Computed properties of TaNb3Pd8 (Immm)

TaNb3Pd8 was modelled from TaPd2 (I4/mmm; itself a constructed crystal) by replacing 75% of the Ta by Nb in an ordered pattern.

Structure relaxed by r2SCAN in our DFT code. Relaxed separately: PBEsol (our DFT code) and the machine-learned potential PET-OMAD-S.

Computing times, on virtual CPUs of a shared AMD EPYC server
Method | k-points | One run
r2SCAN (our DFT code) | 8×8×8 | 86 s on 2 CPUs
PBEsol (our DFT code) | 8×8×8 | 2.3 min on 1 CPU
MS-B86bl (VASP) | 8×8×8 | not given
r2SCAN+SOC (our DFT code) | 8×8×8 | 80 s on 8 CPUs
PET-OMAD-S | n/a | under 1 s on 1 CPU
One run is the wall time to compute the 12-atom cell from scratch, at fixed geometry with those k-points, plus any analysis of its bands, orbitals and charges, which differs between methods.

The density of states is a broadened average over interpolated bands, and can be 20% or more from the value at the Fermi level itself.

data_TaNb3Pd8
_symmetry_space_group_name_H-M 'Immm'
_symmetry_Int_Tables_number 71
_cell_length_a 4.758
_cell_length_b 8.418
_cell_length_c 9.512
_cell_angle_alpha 90
_cell_angle_beta 90
_cell_angle_gamma 90
loop_
_atom_site_label
_atom_site_fract_x
_atom_site_fract_y
_atom_site_fract_z
Pd1 0 0.1634 0.5
Pd2 0 0.337 0.2511
Pd3 0 0.1631 0
Nb1 0 0 0.2497
Nb2 0 0.5 0
Ta1 0.5 0 0

Property | Method and value
Formation energy (eV/atom) | r2SCAN gives −0.411, PBEsol gives −0.414, PET-OMAD-S gives −0.426
Volume per atom (Å³) | r2SCAN gives 15.87, PBEsol gives 15.56, PET-OMAD-S gives 15.54
Bulk modulus (GPa) | r2SCAN gives 212
Density of states within 0.4 eV of E_F (states/eV per atom) | r2SCAN gives 0.57, PBEsol gives 0.64
Shear modulus (GPa) | r2SCAN gives 52
Debye temperature from elasticity (K) | r2SCAN gives 286

It has no band gap in r2SCAN, and the states at the Fermi level are mainly Nb d and Pd d.

At 0 K, PBEsol finds it unstable, with imaginary vibration at the zone centre (down to 29i cm⁻¹).